Relaxed structures: MgSnP2O8

In MgSnP2O8, every P atom was replaced by N, As or Sb. Each began in the structure of MgSnP2O8, and the atoms and the lattice relaxed within its symmetry.

MgSnP2O8 (C2/m), relaxed in HSE06 (VASP):
{"group": "C2/m", "cell": {"a": 7.947, "b": 5.251, "c": 6.606, "beta": 91.66}, "sites": [["Mg", "2a", 0, 0, 0], ["O", "4i", 0.2404, 0, 0.0684], ["O", "4i", 0.2475, 0, 0.4515], ["O", "8j", 0.038, 0.2589, 0.7362], ["P", "4i", 0.1536, 0.5, 0.7438], ["Sn", "2c", 0, 0, 0.5]]}

MgSnP2O8 (C2/m), relaxed in r2SCAN-L (VASP):
{"group": "C2/m", "cell": {"a": 7.911, "b": 5.268, "c": 6.544, "beta": 91.06}, "sites": [["Mg", "2a", 0, 0, 0], ["O", "4i", 0.2434, 0, 0.0621], ["O", "4i", 0.2481, 0.5, 0.5454], ["O", "8j", 0.0333, 0.2578, 0.7416], ["P", "4i", 0.1507, 0.5, 0.7477], ["Sn", "2c", 0, 0, 0.5]]}

MgSnN2O8 (C2/m), unstable to distortion according to a learned potential, relaxed in PBEsol (VASP):
{"group": "C2/m", "cell": {"a": 7.61, "b": 4.945, "c": 6.519, "beta": 90.06}, "sites": [["Mg", "2a", 0, 0, 0], ["N", "4i", 0.1521, 0.5, 0.2561], ["O", "4i", 0.2276, 0.5, 0.4433], ["O", "4i", 0.2445, 0.5, 0.0969], ["O", "8j", 0.0307, 0.2644, 0.2513], ["Sn", "2c", 0, 0, 0.5]]}

MgSnN2O8 (C2/m), unstable to distortion according to a learned potential, relaxed in r2SCAN (VASP):
{"group": "C2/m", "cell": {"a": 7.574, "b": 4.942, "c": 6.512, "beta": 90.11}, "sites": [["Mg", "2a", 0, 0, 0], ["N", "4i", 0.1514, 0.5, 0.745], ["O", "4i", 0.2289, 0.5, 0.5574], ["O", "4i", 0.2449, 0.5, 0.9048], ["O", "8j", 0.0317, 0.2647, 0.7484], ["Sn", "2c", 0, 0, 0.5]]}

MgSnN2O8 (C2/m), unstable to distortion according to a learned potential, relaxed in r2SCAN-L (VASP):
{"group": "C2/m", "cell": {"a": 7.618, "b": 4.97, "c": 6.507, "beta": 90.04}, "sites": [["Mg", "2a", 0, 0, 0], ["N", "4i", 0.1521, 0.5, 0.7461], ["O", "4i", 0.2279, 0.5, 0.5567], ["O", "4i", 0.2445, 0.5, 0.9065], ["O", "8j", 0.0296, 0.263, 0.7501], ["Sn", "2c", 0, 0, 0.5]]}

MgSnAs2O8 (C2/m), relaxed in PBEsol (VASP):
{"group": "C2/m", "cell": {"a": 8.167, "b": 5.517, "c": 6.601, "beta": 91.01}, "sites": [["As", "4i", 0.1502, 0.5, 0.7498], ["Mg", "2a", 0, 0, 0], ["O", "4i", 0.2417, 0, 0.0358], ["O", "4i", 0.2474, 0, 0.4744], ["O", "8j", 0.0226, 0.2457, 0.742], ["Sn", "2c", 0, 0, 0.5]]}

MgSnAs2O8 (C2/m), relaxed in r2SCAN (VASP):
{"group": "C2/m", "cell": {"a": 8.148, "b": 5.507, "c": 6.562, "beta": 91.03}, "sites": [["As", "4i", 0.1495, 0.5, 0.7509], ["Mg", "2a", 0, 0, 0], ["O", "4i", 0.2414, 0, 0.0362], ["O", "4i", 0.2465, 0, 0.471], ["O", "8j", 0.0237, 0.2468, 0.7416], ["Sn", "2c", 0, 0, 0.5]]}

MgSnAs2O8 (C2/m), relaxed in r2SCAN-L (VASP):
{"group": "C2/m", "cell": {"a": 8.144, "b": 5.522, "c": 6.564, "beta": 90.9}, "sites": [["As", "4i", 0.1491, 0.5, 0.752], ["Mg", "2a", 0, 0, 0], ["O", "4i", 0.2423, 0, 0.0335], ["O", "4i", 0.2482, 0, 0.4732], ["O", "8j", 0.022, 0.2458, 0.7435], ["Sn", "2c", 0, 0, 0.5]]}

MgSnSb2O8 (C2/m), relaxed in PBEsol (VASP):
{"group": "C2/m", "cell": {"a": 8.774, "b": 5.697, "c": 6.501, "beta": 91.0}, "sites": [["Mg", "2a", 0, 0, 0], ["O", "4i", 0.227, 0, 0.0027], ["O", "4i", 0.2311, 0, 0.4913], ["O", "8j", 0.0151, 0.2412, 0.7433], ["Sb", "4i", 0.1576, 0.5, 0.7565], ["Sn", "2c", 0, 0, 0.5]]}

MgSnSb2O8 (C2/m), relaxed in r2SCAN (VASP):
{"group": "C2/m", "cell": {"a": 8.752, "b": 5.703, "c": 6.476, "beta": 90.95}, "sites": [["Mg", "2a", 0, 0, 0], ["O", "4i", 0.2269, 0, 0.0039], ["O", "4i", 0.2306, 0, 0.4876], ["O", "8j", 0.0162, 0.2413, 0.7428], ["Sb", "4i", 0.1564, 0.5, 0.7575], ["Sn", "2c", 0, 0, 0.5]]}

MgSnSb2O8 (C2/m), relaxed in r2SCAN-L (VASP):
{"group": "C2/m", "cell": {"a": 8.728, "b": 5.713, "c": 6.485, "beta": 90.83}, "sites": [["Mg", "2a", 0, 0, 0], ["O", "4i", 0.2279, 0, 0.0018], ["O", "4i", 0.2324, 0, 0.4901], ["O", "8j", 0.0145, 0.2407, 0.7444], ["Sb", "4i", 0.156, 0.5, 0.7582], ["Sn", "2c", 0, 0, 0.5]]}

MgSnAs2O8 (C2/m), held on the lattice of MgSnP2O8, relaxed in HSE06 (VASP):
{"group": "C2/m", "cell": {"a": 7.949, "b": 5.252, "c": 6.607, "beta": 91.67}, "sites": [["As", "4i", 0.1499, 0.5, 0.7542], ["Mg", "2a", 0, 0, 0], ["O", "4i", 0.2444, 0, 0.0308], ["O", "4i", 0.2496, 0.5, 0.5328], ["O", "8j", 0.0187, 0.2437, 0.7426], ["Sn", "2c", 0, 0, 0.5]]}

MgSnAs2O8 (C2/m), held on the lattice of MgSnP2O8, relaxed in PBEsol (VASP):
{"group": "C2/m", "cell": {"a": 7.931, "b": 5.268, "c": 6.579, "beta": 91.18}, "sites": [["As", "4i", 0.1487, 0.5, 0.7561], ["Mg", "2a", 0, 0, 0], ["O", "4i", 0.2458, 0.5, 0.527], ["O", "4i", 0.2479, 0, 0.0239], ["O", "8j", 0.0138, 0.2428, 0.7458], ["Sn", "2c", 0, 0, 0.5]]}

MgSnAs2O8 (C2/m), held on the lattice of MgSnP2O8, relaxed in r2SCAN (VASP):
{"group": "C2/m", "cell": {"a": 7.908, "b": 5.261, "c": 6.539, "beta": 91.23}, "sites": [["As", "4i", 0.1478, 0.5, 0.7571], ["Mg", "2a", 0, 0, 0], ["O", "4i", 0.2466, 0.5, 0.5302], ["O", "4i", 0.2474, 0, 0.0244], ["O", "8j", 0.0151, 0.2436, 0.7458], ["Sn", "2c", 0, 0, 0.5]]}

MgSnAs2O8 (C2/m), held on the lattice of MgSnP2O8, relaxed in r2SCAN-L (VASP):
{"group": "C2/m", "cell": {"a": 7.911, "b": 5.268, "c": 6.543, "beta": 91.06}, "sites": [["As", "4i", 0.1479, 0.5, 0.7581], ["Mg", "2a", 0, 0, 0], ["O", "4i", 0.2453, 0.5, 0.5279], ["O", "4i", 0.2481, 0, 0.022], ["O", "8j", 0.0135, 0.2431, 0.7473], ["Sn", "2c", 0, 0, 0.5]]}
